Relaxed structures from a DFT study of an ordered monolayer of the carboxylic acid C12H24O2 (R-COOH → RCOO* + H*, R = undecyl, H* on a surface anion) on bare α-Al2O3(0001)

They can include metastable forms, forms that only their symmetry keeps from distorting, and reference structures, such as a clean host or a free molecule. Many lattices were held, and may come from another functional. Learned potentials proposed many of the starting structures, and made any amorphous part.

A slab (16 Al, 12 C, 24 H and 26 O atoms), relaxed in rev-vdW-DF2 with the first 10 atoms held:
78
Lattice="2.6948 7.7793 0 -4.4914 1.5559 0 0 0 42" pbc="T T F"
Al -4.49 1.556 1
Al -0.897 4.668 1
O -1.574 0.59 1.137
O -3.192 2.625 1.137
O -0.621 3.009 1.137
O -2.472 5.258 1.137
O 0.401 5.737 1.137
O -1.519 7.677 1.137
Al -3.592 4.149 2.002
Al 0.001 7.261 2.002
Al -1.795 2.076 2.3
Al -2.694 6.74 2.303
O -0.217 1.619 3.296
O -2.195 3.666 3.298
O 0.612 4.048 3.301
O -1.109 6.289 3.296
O 1.404 6.781 3.304
O -0.279 8.712 3.304
Al -4.488 1.558 4.183
Al -0.903 4.668 4.198
Al -3.589 4.158 4.635
Al 0.006 7.251 4.621
O -1.391 0.487 5.528
O -3.399 2.518 5.511
O -0.623 3.202 5.499
O -2.274 5.148 5.492
O 0.229 5.637 5.524
O -1.508 7.87 5.519
Al -1.823 2.106 6.462
Al -2.693 6.701 6.523
Al -0.886 4.627 6.805
Al -1.772 9.306 6.769
O -2.03 3.533 7.65
O -2.938 1.126 7.671
O -0.354 1.538 7.737
O 0.641 4.212 7.658
O -1.301 6.153 7.704
O 1.604 6.676 7.695
Al 0.003 7.226 7.863
Al -3.484 4.207 8.292
H -0.797 1.324 8.658
O -3.639 3.992 10.07
O -0.952 1.078 10.169
C 0.026 1.648 10.714
H -0.851 8.731 11.857
H 1.137 7.041 11.999
C 0.331 1.457 12.178
H -3.208 3.524 12.385
C -4.094 1.538 12.616
H -0.456 1.979 12.754
H -2.108 6.596 12.87
C 1.74 7.113 12.922
H -0.069 4.894 13.173
H -3.477 1.497 13.533
C 1.888 5.737 13.573
H 1.178 7.775 13.61
C 0.565 5.134 14.05
H -3.145 4.696 14.338
H -1.919 7.384 14.44
H -1.226 3.1 14.498
H 0.006 5.892 14.63
C 0.754 3.881 14.906
H 0.204 1.212 15.355
C -0.553 3.234 15.369
H -2.321 1.108 15.636
H 1.368 4.135 15.793
C -0.34 1.881 16.05
H -1.087 3.92 16.053
H 1.826 6.957 16.316
C -1.629 1.189 16.497
H -0.683 6.767 16.692
H 0.328 2.011 16.923
C 1.31 7.573 17.075
H -2.15 1.817 17.245
C 0.032 6.866 17.526
H 0.243 5.854 17.907
H 2.012 7.651 17.927
H -0.474 7.43 18.328

A slab (16 Al and 24 O atoms), relaxed in rev-vdW-DF2 with the first 10 atoms held:
40
Lattice="2.6948 7.7793 0 -4.4914 1.5559 0 0 0 42" pbc="T T F"
Al -4.49 1.556 1
Al -0.897 4.668 1
O -1.574 0.59 1.137
O -3.192 2.625 1.137
O -0.621 3.009 1.137
O -2.472 5.258 1.137
O 0.401 5.737 1.137
O -1.519 7.677 1.137
Al -3.592 4.149 2.002
Al 0.001 7.261 2.002
Al -1.795 2.075 2.302
Al -2.694 6.742 2.302
O -0.216 1.619 3.301
O -2.19 3.67 3.301
O 0.614 4.046 3.301
O -1.114 6.287 3.301
O 1.403 6.782 3.301
O -0.284 8.714 3.301
Al -4.489 1.556 4.202
Al -0.897 4.667 4.201
Al -3.591 4.149 4.617
Al 0.002 7.26 4.616
O -3.373 2.529 5.517
O -0.611 3.215 5.517
O -2.297 5.148 5.517
O 0.22 5.64 5.517
O -1.51 7.882 5.517
O 1.296 8.259 5.518
Al -1.794 2.075 6.521
Al -2.692 6.742 6.521
Al -4.489 1.557 6.805
Al -0.895 4.668 6.804
O -2.969 1.148 7.689
O -0.403 1.522 7.688
O -2.009 3.556 7.689
O 0.624 4.259 7.688
O -1.301 6.189 7.688
O 1.584 6.668 7.689
Al -3.59 4.15 7.854
Al 0.003 7.261 7.851
